Relaxed surfaces of Y2Mn2Co15 (R-3m)

Miller indices refer to the conventional cell with roughly a = 8.3 Å, c = 12.2 Å. A slab's termination, or an adsorbate's site, needn't be the most stable one. Unless it was free, the lattice is the bulk crystal's, which may come from another functional.

A (10-11) slab with H added as an adsorbate (60 Co, 1 H, 8 Mn and 8 Y atoms, net moment 119.5 μB), relaxed in RPBE with the first 39 atoms held:
77
Lattice="6.3687 0 0 1.5722 12.64 0 0 0 27.8635" pbc="T T F"
Co 1.137 6.639 6.518
Co 2.018 4.601 7.447
Y 5.18 4.623 7.382
Co 5.598 7.747 7.449
Y 5.988 10.858 7.417
Co 4.857 1.475 7.474
Co 2.846 10.958 7.483
Co 2.342 0.495 7.78
Co 0.791 2.26 7.782
Co 3.183 6.858 7.754
Co 1.611 8.637 7.757
Co 3.181 2.801 8.511
Co 3.952 9.128 8.534
Mn 7.905 12.606 8.84
Mn 7.108 6.278 8.896
Co 3.972 0.69 9.517
Co 5.539 2.551 9.544
Co 1.184 3.844 9.535
Co 3.199 5.194 9.539
Co 6.341 8.846 9.549
Co 1.962 10.18 9.543
Co 4.751 7.021 9.557
Co 3.998 11.506 9.556
Mn 1.61 1.42 10.189
Mn 2.403 7.751 10.204
Co 5.573 4.916 10.512
Co 6.36 11.247 10.499
Co 5.555 0.896 11.328
Co 1.577 5.4 11.34
Co 6.343 7.216 11.349
Co 2.362 11.725 11.34
Y 3.548 3.138 11.719
Co 6.725 3.149 11.737
Co 3.957 6.282 11.741
Y 4.344 9.458 11.729
Co 7.514 9.468 11.74
Co 4.741 12.612 11.735
Co 1.174 1.041 12.678
Co 1.97 7.362 12.685
Co 5.557 2.122 13.622
Co 2.788 5.26 13.629
Y 5.969 5.267 13.646
Co 6.344 8.43 13.629
Co 3.573 11.575 13.624
Y 6.742 11.585 13.634
Co 3.168 1.186 14.015
Co 1.566 3.003 14.023
Co 3.961 7.505 14.037
Co 2.36 9.323 14.024
Co 3.936 3.486 14.85
Co 4.728 9.798 14.869
Mn 0.745 0.651 15.158
Mn 1.533 6.994 15.185
Co 4.761 1.385 15.804
Co 6.312 3.21 15.826
Co 1.959 4.562 15.826
Co 3.978 5.846 15.82
Co 7.101 9.526 15.794
Co 2.75 10.86 15.831
Co 4.74 12.196 15.814
Co 5.547 7.712 15.85
Mn 2.403 2.124 16.467
Mn 3.191 8.442 16.517
Co 7.131 11.918 16.811
Co 6.344 5.619 16.852
Co 6.328 1.54 17.608
Co 2.344 6.142 17.578
Co 7.152 7.911 17.648
Co 3.097 12.394 17.611
Co 3.905 0.647 17.907
Co 1.115 3.794 17.913
Co 4.634 6.904 17.885
Co 1.848 10.091 17.916
Y 4.333 3.776 17.982
Y 5.129 10.171 17.955
Co 2.007 1.763 18.845
H 7.136 9.112 18.868

A (10-11) slab with H added as an adsorbate (60 Co, 1 H, 8 Mn and 8 Y atoms, net moment 119.3 μB), relaxed in RPBE with the first 39 atoms held:
77
Lattice="6.3687 0 0 1.5722 12.64 0 0 0 27.8635" pbc="T T F"
Co 1.137 6.639 6.518
Co 2.018 4.601 7.447
Y 5.18 4.623 7.382
Co 5.598 7.747 7.449
Y 5.988 10.858 7.417
Co 4.857 1.475 7.474
Co 2.846 10.958 7.483
Co 2.342 0.495 7.78
Co 0.791 2.26 7.782
Co 3.183 6.858 7.754
Co 1.611 8.637 7.757
Co 3.181 2.801 8.511
Co 3.952 9.128 8.534
Mn 7.905 12.606 8.84
Mn 7.108 6.278 8.896
Co 3.972 0.69 9.517
Co 5.539 2.551 9.544
Co 1.184 3.844 9.535
Co 3.199 5.194 9.539
Co 6.341 8.846 9.549
Co 1.962 10.18 9.543
Co 4.751 7.021 9.557
Co 3.998 11.506 9.556
Mn 1.61 1.42 10.189
Mn 2.403 7.751 10.204
Co 5.573 4.916 10.512
Co 6.36 11.247 10.499
Co 5.555 0.896 11.328
Co 1.577 5.4 11.34
Co 6.343 7.216 11.349
Co 2.362 11.725 11.34
Y 3.548 3.138 11.719
Co 6.725 3.149 11.737
Co 3.957 6.282 11.741
Y 4.344 9.458 11.729
Co 7.514 9.468 11.74
Co 4.741 12.612 11.735
Co 1.174 1.041 12.678
Co 1.97 7.362 12.685
Co 5.557 2.125 13.618
Co 2.791 5.257 13.63
Y 5.967 5.273 13.644
Co 6.348 8.433 13.632
Co 3.578 11.578 13.631
Y 6.742 11.586 13.634
Co 3.167 1.188 14.02
Co 1.566 3.011 14.014
Co 3.957 7.507 14.045
Co 2.358 9.319 14.028
Co 3.949 3.492 14.851
Co 4.729 9.793 14.867
Mn 0.736 0.652 15.156
Mn 1.541 6.988 15.182
Co 4.762 1.377 15.806
Co 6.308 3.215 15.816
Co 1.959 4.563 15.83
Co 3.98 5.845 15.829
Co 7.089 9.541 15.811
Co 2.76 10.862 15.822
Co 4.76 12.195 15.837
Co 5.544 7.714 15.854
Mn 2.409 2.123 16.425
Mn 3.188 8.439 16.536
Co 7.124 11.928 16.815
Co 6.331 5.605 16.864
Co 6.367 1.57 17.596
Co 2.355 6.134 17.585
Co 7.178 7.916 17.586
Co 3.108 12.42 17.586
Co 1.087 3.797 17.908
Co 4.654 6.919 17.901
Co 1.877 10.096 17.882
Co 4.009 0.688 18.001
Y 4.314 3.722 18.026
Y 5.111 10.21 17.957
Co 2.101 1.783 18.797
H 3.712 1.641 19.399

A (10-11) slab with H added as an adsorbate (60 Co, 1 H, 8 Mn and 8 Y atoms, net moment 119.3 μB), relaxed in RPBE with the first 39 atoms held:
77
Lattice="6.3687 0 0 1.5722 12.64 0 0 0 27.8635" pbc="T T F"
Co 1.137 6.639 6.518
Co 2.018 4.601 7.447
Y 5.18 4.623 7.382
Co 5.598 7.747 7.449
Y 5.988 10.858 7.417
Co 4.857 1.475 7.474
Co 2.846 10.958 7.483
Co 2.342 0.495 7.78
Co 0.791 2.26 7.782
Co 3.183 6.858 7.754
Co 1.611 8.637 7.757
Co 3.181 2.801 8.511
Co 3.952 9.128 8.534
Mn 7.905 12.606 8.84
Mn 7.108 6.278 8.896
Co 3.972 0.69 9.517
Co 5.539 2.551 9.544
Co 1.184 3.844 9.535
Co 3.199 5.194 9.539
Co 6.341 8.846 9.549
Co 1.962 10.18 9.543
Co 4.751 7.021 9.557
Co 3.998 11.506 9.556
Mn 1.61 1.42 10.189
Mn 2.403 7.751 10.204
Co 5.573 4.916 10.512
Co 6.36 11.247 10.499
Co 5.555 0.896 11.328
Co 1.577 5.4 11.34
Co 6.343 7.216 11.349
Co 2.362 11.725 11.34
Y 3.548 3.138 11.719
Co 6.725 3.149 11.737
Co 3.957 6.282 11.741
Y 4.344 9.458 11.729
Co 7.514 9.468 11.74
Co 4.741 12.612 11.735
Co 1.174 1.041 12.678
Co 1.97 7.362 12.685
Co 5.556 2.12 13.623
Co 2.788 5.255 13.627
Y 5.966 5.267 13.644
Co 6.346 8.435 13.629
Co 3.571 11.579 13.628
Y 6.744 11.585 13.637
Co 3.176 1.187 14.01
Co 1.57 3.008 14.02
Co 3.958 7.508 14.037
Co 2.356 9.319 14.027
Co 3.946 3.493 14.854
Co 4.724 9.796 14.867
Mn 0.738 0.66 15.169
Mn 1.537 6.985 15.176
Co 4.769 1.38 15.81
Co 6.322 3.204 15.818
Co 1.957 4.558 15.836
Co 3.969 5.855 15.822
Co 5.54 7.715 15.846
Co 7.088 9.537 15.811
Co 2.754 10.866 15.823
Co 4.749 12.198 15.816
Mn 2.423 2.131 16.44
Mn 3.179 8.437 16.53
Co 6.321 5.603 16.843
Co 7.153 11.925 16.835
Co 2.347 6.126 17.585
Co 7.168 7.902 17.583
Co 3.116 12.409 17.604
Co 6.302 1.546 17.66
Co 3.899 0.647 17.918
Co 1.108 3.814 17.942
Co 4.648 6.933 17.893
Co 1.871 10.075 17.885
Y 5.102 10.186 17.95
Y 4.349 3.776 17.998
Co 2.024 1.787 18.824
H 0.331 2.633 18.993

A (10-11) slab with S added as an adsorbate (60 Co, 8 Mn, 1 S and 8 Y atoms, net moment 119.5 μB), relaxed in RPBE with the first 39 atoms held:
77
Lattice="6.3687 0 0 1.5722 12.64 0 0 0 27.8635" pbc="T T F"
Co 1.137 6.639 6.518
Co 2.018 4.601 7.447
Y 5.18 4.623 7.382
Co 5.598 7.747 7.449
Y 5.988 10.858 7.417
Co 4.857 1.475 7.474
Co 2.846 10.958 7.483
Co 2.342 0.495 7.78
Co 0.791 2.26 7.782
Co 3.183 6.858 7.754
Co 1.611 8.637 7.757
Co 3.181 2.801 8.511
Co 3.952 9.128 8.534
Mn 7.905 12.606 8.84
Mn 7.108 6.278 8.896
Co 3.972 0.69 9.517
Co 5.539 2.551 9.544
Co 1.184 3.844 9.535
Co 3.199 5.194 9.539
Co 6.341 8.846 9.549
Co 1.962 10.18 9.543
Co 4.751 7.021 9.557
Co 3.998 11.506 9.556
Mn 1.61 1.42 10.189
Mn 2.403 7.751 10.204
Co 5.573 4.916 10.512
Co 6.36 11.247 10.499
Co 5.555 0.896 11.328
Co 1.577 5.4 11.34
Co 6.343 7.216 11.349
Co 2.362 11.725 11.34
Y 3.548 3.138 11.719
Co 6.725 3.149 11.737
Co 3.957 6.282 11.741
Y 4.344 9.458 11.729
Co 7.514 9.468 11.74
Co 4.741 12.612 11.735
Co 1.174 1.041 12.678
Co 1.97 7.362 12.685
Co 5.557 2.121 13.619
Co 2.791 5.256 13.626
Y 5.964 5.266 13.641
Co 6.346 8.431 13.63
Co 3.57 11.572 13.622
Y 6.742 11.586 13.632
Co 3.168 1.189 14.016
Co 1.565 3.002 14.025
Co 3.957 7.508 14.039
Co 2.355 9.316 14.026
Co 3.938 3.485 14.855
Co 4.726 9.801 14.867
Mn 0.753 0.652 15.158
Mn 1.538 6.978 15.177
Co 4.766 1.375 15.797
Co 6.309 3.219 15.822
Co 1.962 4.549 15.833
Co 3.974 5.849 15.821
Co 5.538 7.712 15.847
Co 7.084 9.536 15.806
Co 2.757 10.864 15.822
Co 4.729 12.212 15.825
Mn 2.425 2.099 16.488
Mn 3.185 8.443 16.528
Co 6.325 5.598 16.849
Co 7.136 11.917 16.774
Co 6.338 1.574 17.579
Co 2.355 6.136 17.577
Co 7.165 7.894 17.58
Co 3.055 12.376 17.665
Co 1.119 3.801 17.925
Co 4.656 6.931 17.894
Co 1.839 10.056 17.866
Co 4.028 0.666 17.995
Y 4.313 3.772 17.997
Y 5.103 10.225 18.028
Co 1.996 1.812 18.89
S 4.29 12.39 19.594

A (10-11) slab (60 Co, 8 Mn and 8 Y atoms, net moment 119.5 μB), relaxed in RPBE with the first 39 atoms held:
76
Lattice="6.3687 0 0 1.5722 12.64 0 0 0 27.8635" pbc="T T F"
Co 1.137 6.639 6.518
Co 2.018 4.601 7.447
Y 5.18 4.623 7.382
Co 5.598 7.747 7.449
Y 5.988 10.858 7.417
Co 4.857 1.475 7.474
Co 2.846 10.958 7.483
Co 2.342 0.495 7.78
Co 0.791 2.26 7.782
Co 3.183 6.858 7.754
Co 1.611 8.637 7.757
Co 3.181 2.801 8.511
Co 3.952 9.128 8.534
Mn 7.905 12.606 8.84
Mn 7.108 6.278 8.896
Co 3.972 0.69 9.517
Co 5.539 2.551 9.544
Co 1.184 3.844 9.535
Co 3.199 5.194 9.539
Co 6.341 8.846 9.549
Co 1.962 10.18 9.543
Co 4.751 7.021 9.557
Co 3.998 11.506 9.556
Mn 1.61 1.42 10.189
Mn 2.403 7.751 10.204
Co 5.573 4.916 10.512
Co 6.36 11.247 10.499
Co 5.555 0.896 11.328
Co 1.577 5.4 11.34
Co 6.343 7.216 11.349
Co 2.362 11.725 11.34
Y 3.548 3.138 11.719
Co 6.725 3.149 11.737
Co 3.957 6.282 11.741
Y 4.344 9.458 11.729
Co 7.514 9.468 11.74
Co 4.741 12.612 11.735
Co 1.174 1.041 12.678
Co 1.97 7.362 12.685
Co 5.558 2.121 13.624
Co 2.789 5.255 13.628
Y 5.967 5.266 13.645
Co 6.346 8.433 13.63
Co 3.571 11.575 13.626
Y 6.741 11.585 13.636
Co 3.171 1.187 14.016
Co 1.568 3.002 14.025
Co 3.959 7.506 14.037
Co 2.356 9.319 14.025
Co 3.939 3.486 14.853
Co 4.725 9.794 14.867
Mn 0.741 0.652 15.16
Mn 1.535 6.985 15.176
Co 4.765 1.381 15.81
Co 6.314 3.208 15.826
Co 1.96 4.56 15.83
Co 3.974 5.851 15.823
Co 5.54 7.712 15.849
Co 7.089 9.533 15.807
Co 2.753 10.862 15.824
Co 4.741 12.198 15.816
Mn 2.407 2.123 16.468
Mn 3.179 8.437 16.524
Co 7.133 11.914 16.832
Co 6.331 5.605 16.861
Co 6.332 1.545 17.613
Co 2.354 6.141 17.586
Co 7.17 7.909 17.586
Co 3.107 12.406 17.609
Co 3.918 0.649 17.918
Co 1.125 3.803 17.919
Co 4.654 6.933 17.895
Co 1.871 10.083 17.885
Y 4.335 3.78 17.985
Y 5.096 10.182 17.951
Co 2.017 1.769 18.843
